Relaxed structures from a DFT study of the aqueous cleavage of the Si-N bond of Si(OH)3-NHSi(CH3)3 (a cluster model of SiCN) by HF; 3 further explicit waters

They can include metastable forms and fragments. Learned potentials proposed many of the starting structures.

The reactants' complex (3 C, 1 F, 20 H, 1 N, 6 O and 2 Si atoms, singlet), relaxed in B3LYP-D4 in a continuum of water:
33
pbc="F F F"
C -2.534 -1.093 -1.681
Si -0.937 -1.537 -0.847
C -1.094 -1.749 0.988
C -0.069 -2.957 -1.668
N 0.223 -0.103 -1.104
Si -0.298 1.623 -0.863
O -1.215 1.669 0.457
O -1.145 2.043 -2.188
O 1.03 2.531 -0.888
F 2.159 0.799 2.603
O 2.601 2.876 1.164
O -0.343 1.253 2.871
O 2.363 -0.729 0.54
H -3.218 -1.955 -1.63
H -3.031 -0.24 -1.192
H -2.376 -0.848 -2.744
H -1.679 -2.661 1.194
H -0.107 -1.864 1.461
H -1.61 -0.897 1.452
H 0.914 -3.142 -1.206
H 0.082 -2.763 -2.743
H -0.673 -3.873 -1.567
H 0.605 -0.176 -2.058
H -0.863 1.514 1.393
H -2.031 1.683 -2.339
H 1.621 2.665 -0.08
H 1.064 -0.295 -0.484
H 2.453 2.099 1.781
H 2.365 3.665 1.674
H -0.422 2.054 3.411
H 0.644 1.069 2.808
H 3.209 -0.507 0.125
H 2.312 -0.154 1.359

The products' complex (3 C, 1 F, 20 H, 1 N, 6 O and 2 Si atoms, singlet), relaxed in B3LYP-D4 in a continuum of water:
33
pbc="F F F"
C 0.746 1.888 1.956
Si -0.103 1.839 0.307
C 0.961 1.157 -1.05
C -0.931 3.44 -0.139
N -1.467 0.619 0.487
Si 0.76 -2.317 1.616
O 0.881 -1.653 3.12
O 2.168 -2.012 0.833
O -0.566 -1.884 0.885
F 0.759 -3.937 1.869
O -2.398 0.011 -2.185
O -0.758 -2.145 -1.706
O 1.983 -2.3 -1.877
H 0.05 2.196 2.753
H 1.576 2.614 1.927
H 1.162 0.903 2.22
H 1.793 1.849 -1.257
H 0.385 1.027 -1.98
H 1.386 0.183 -0.766
H -1.497 3.344 -1.08
H -1.625 3.762 0.654
H -0.176 4.232 -0.274
H -1.103 -0.359 0.723
H 1.703 -1.788 3.613
H -1.986 0.508 -0.408
H 2.325 -1.512 -2.327
H -0.712 -2.097 -0.694
H -3.308 -0.297 -2.31
H -1.856 -0.813 -2.106
H 2.163 -2.107 -0.154
H -2.149 0.88 1.208
H 0.999 -2.23 -1.95
H -1.164 -3.001 -1.91

An intermediate (3 C, 1 F, 20 H, 1 N, 6 O and 2 Si atoms, singlet), relaxed in B3LYP-D4 in a continuum of water:
33
pbc="F F F"
C -0.747 -0.284 -3.021
Si -0.25 -0.974 -1.367
C 1.448 -1.736 -1.443
C -1.49 -2.176 -0.684
N -0.074 0.469 -0.242
Si -1.523 1.178 0.841
O -1.347 -0.157 1.835
O -2.484 1.137 -0.518
O -0.551 2.522 1.119
F -2.787 1.813 1.814
O 2.96 0.046 1.304
O 0.996 -1.557 2.493
O 2.19 2.673 1.25
H -0.753 -1.094 -3.77
H -0.029 0.481 -3.359
H -1.749 0.167 -2.993
H 2.2 -1.003 -1.779
H 1.452 -2.578 -2.155
H 1.755 -2.121 -0.458
H -1.169 -2.575 0.29
H -1.576 -3.023 -1.386
H -2.484 -1.722 -0.568
H 0.259 1.251 -0.818
H -1.948 -0.166 2.595
H 0.711 0.284 0.394
H -0.956 3.192 1.69
H 0.16 -1.097 2.27
H 3.138 -0.197 0.383
H 2.718 1.005 1.279
H -3.386 1.457 -0.375
H 1.692 -1.002 2.075
H 1.203 2.653 1.233
H 2.419 3.135 2.071
